Relaxed structures: Fm-3m Al(111) on Cm ScAl3N4(010) [wurtzite (11-20)]

8 cells of Al(111) on 1 of ScAl3N4(010), with [10-1] along [001]; the film is strained by +3.8% and −0.6% in the plane and −1.0% along its normal. The learned potential PET-MAD placed the film on the substrate, for up to three pairs of terminations. DFT then relaxed up to 6 Å on each side of the interface, with the rest of the substrate held and the rest of the film rigid, and the same atoms of each slab alone.

The interface (Al84N48Sc12), relaxed in r2SCAN+rVV10:
144
Lattice="5.592 0 0 0.0003 10.1111 0 0 0 44.8" pbc="T T F"
Sc 2.716 4.989 6.669
N 4.553 9.406 6.75
N 2.858 1.934 7.036
N 4.642 4.471 6.953
N 2.779 6.927 7.03
Al 3.014 0.13 7.12
Al 4.484 2.709 7.247
Al 4.407 7.66 7.154
Sc 0.026 10.06 8.345
N 1.727 4.414 8.364
Al 5.574 5.096 8.443
N 0.006 2.033 8.541
Al 1.829 2.548 8.49
N 0.002 7.06 8.498
Al 1.869 7.601 8.486
N 2.005 9.515 8.483
Sc 2.772 5.04 10.022
N 4.581 9.48 10.022
Al 2.841 0.035 10.09
N 2.82 2.008 10.095
Al 4.686 2.615 10.132
N 4.776 4.523 10.087
N 2.784 7.117 10.11
Al 4.636 7.603 10.115
N 0.002 2.079 11.676
Al 1.863 2.544 11.676
N 1.758 4.414 11.676
Al 0.037 5.108 11.676
N 0.039 7.068 11.676
Al 1.907 7.681 11.676
N 1.998 9.583 11.676
Sc 0.002 10.11 11.676
Al 2.833 0.052 13.277
N 2.835 2.012 13.277
Al 4.702 2.625 13.277
N 4.794 4.527 13.277
Sc 2.797 5.054 13.277
N 2.798 7.134 13.277
Al 4.659 7.6 13.277
N 4.554 9.47 13.277
N 0.002 2.079 14.877
Al 1.863 2.544 14.877
N 1.758 4.414 14.877
Al 0.037 5.108 14.877
N 0.039 7.068 14.877
Al 1.907 7.681 14.877
N 1.998 9.583 14.877
Sc 0.002 10.11 14.877
Al 2.833 0.052 16.478
N 2.835 2.012 16.478
Al 4.702 2.625 16.478
N 4.794 4.527 16.478
Sc 2.797 5.054 16.478
N 2.798 7.134 16.478
Al 4.659 7.6 16.478
N 4.554 9.47 16.478
N 0.002 2.079 18.079
Al 1.863 2.544 18.079
N 1.758 4.414 18.079
Al 0.037 5.108 18.079
N 0.039 7.068 18.079
Al 1.907 7.681 18.079
N 1.998 9.583 18.079
Sc 0.002 10.11 18.079
Al 2.825 0.057 19.679
N 2.827 2.024 19.683
Al 4.699 2.622 19.678
N 4.789 4.525 19.675
Sc 2.79 5.037 19.713
N 2.8 7.115 19.657
Al 4.652 7.602 19.665
N 4.553 9.48 19.683
N 0.033 7.062 21.249
Al 1.896 7.664 21.238
N 5.586 2.069 21.272
Al 1.845 2.558 21.276
Al 0.029 5.102 21.276
N 1.967 9.573 21.255
Sc 5.569 10.104 21.307
N 1.766 4.431 21.354
N 2.814 7.078 22.803
Al 4.637 7.591 22.828
Al 2.764 0.062 22.87
N 2.826 2.016 22.866
Al 4.693 2.589 22.892
N 4.758 4.492 22.854
N 4.47 9.45 22.873
Sc 2.771 5.016 23.03
N 0.095 7.054 24.338
Al 1.885 7.679 24.31
N 0.033 1.944 24.404
Al 1.811 2.524 24.406
Al 5.577 5.146 24.395
N 1.851 9.546 24.388
Sc 5.438 9.998 24.532
N 1.663 4.392 24.636
Al 5.581 7.205 26.32
Al 1.978 9.648 26.34
Al 5.557 2.109 26.374
Al 1.65 4.555 26.531
Al 2.886 2.057 26.834
Al 4.396 4.631 26.779
Al 2.867 7.082 26.781
Al 4.571 9.681 27.075
Al 1.467 1.067 28.899
Al 0.195 3.658 28.911
Al 1.5 6.177 28.939
Al 2.935 3.724 29.01
Al 4.345 6.229 29.005
Al 2.928 8.732 29.015
Al 4.315 1.261 29.084
Al 0.217 8.64 29.069
Al 0.146 0.296 31.275
Al 2.942 0.296 31.275
Al 1.545 2.824 31.275
Al 4.34 2.824 31.275
Al 0.147 5.352 31.275
Al 2.943 5.352 31.275
Al 1.545 7.88 31.275
Al 4.341 7.88 31.275
Al 0.146 1.982 33.549
Al 2.942 1.982 33.549
Al 1.545 4.509 33.549
Al 4.341 4.509 33.549
Al 0.147 7.037 33.549
Al 2.943 7.037 33.549
Al 1.545 9.565 33.549
Al 4.341 9.565 33.549
Al 1.548 1.111 35.817
Al 4.344 1.111 35.817
Al 0.15 3.639 35.817
Al 2.946 3.639 35.817
Al 1.548 6.167 35.817
Al 4.344 6.167 35.817
Al 0.15 8.695 35.817
Al 2.946 8.695 35.817
Al 0.15 0.25 38.114
Al 2.946 0.25 38.114
Al 1.548 2.778 38.114
Al 4.344 2.778 38.114
Al 0.15 5.306 38.114
Al 2.946 5.306 38.114
Al 1.548 7.833 38.114
Al 4.344 7.833 38.114

The strained slab of Fm-3m Al(111) alone (Al48), relaxed in r2SCAN+rVV10:
48
Lattice="5.592 0 0 0.0003 10.1111 0 0 0 25.6" pbc="T T F"
Al 0.139 2.067 7.098
Al 2.935 2.067 7.098
Al 1.537 4.595 7.098
Al 4.333 4.595 7.098
Al 0.139 7.122 7.098
Al 2.935 7.122 7.098
Al 1.537 9.65 7.098
Al 4.333 9.65 7.098
Al 1.536 1.208 9.396
Al 4.332 1.208 9.396
Al 0.139 3.736 9.396
Al 2.934 3.736 9.396
Al 1.537 6.263 9.396
Al 4.333 6.263 9.396
Al 0.139 8.791 9.396
Al 2.935 8.791 9.396
Al 0.135 0.336 11.663
Al 2.931 0.336 11.663
Al 1.533 2.864 11.663
Al 4.329 2.864 11.663
Al 0.135 5.392 11.663
Al 2.931 5.392 11.663
Al 1.533 7.92 11.663
Al 4.33 7.92 11.663
Al 0.135 2.021 13.937
Al 2.931 2.021 13.937
Al 1.533 4.549 13.937
Al 4.329 4.549 13.937
Al 0.136 7.077 13.937
Al 2.931 7.077 13.937
Al 1.534 9.605 13.937
Al 4.33 9.605 13.937
Al 1.537 1.151 16.205
Al 4.333 1.151 16.205
Al 0.139 3.679 16.205
Al 2.935 3.679 16.205
Al 1.537 6.207 16.205
Al 4.333 6.207 16.205
Al 0.139 8.735 16.205
Al 2.935 8.735 16.205
Al 0.139 0.29 18.502
Al 2.935 0.29 18.502
Al 1.537 2.818 18.502
Al 4.333 2.818 18.502
Al 0.139 5.346 18.502
Al 2.935 5.346 18.502
Al 1.537 7.873 18.502
Al 4.333 7.873 18.502
